Relaxed surfaces of Mo3Ni11C2 (Cmmm)

Miller indices refer to the conventional cell with roughly a = 3.7 Å, b = 25.9 Å, c = 3.7 Å. A slab's termination, or an adsorbate's site, needn't be the most stable one. Unless it was free, the lattice is the bulk crystal's, which may come from another functional.

A (010) slab (2 C, 3 Mo and 11 Ni atoms), relaxed in r2SCAN:
16
Lattice="3.6846 0 0 0 3.6613 0 0 0 26.1609" pbc="T T F"
C 1.842 1.831 7.496
Ni 1.842 0 7.696
Ni 0 1.831 7.697
Ni 0 0 9.558
Mo 1.842 1.831 9.579
Ni 1.842 0 11.322
Ni 0 1.831 11.32
Mo 0 0 13.08
Ni 1.842 1.831 13.08
Ni 1.842 0 14.839
Ni 0 1.831 14.841
Ni 0 0 16.603
Mo 1.842 1.831 16.582
Ni 1.842 0 18.465
Ni 0 1.831 18.464
C 1.842 1.831 18.665
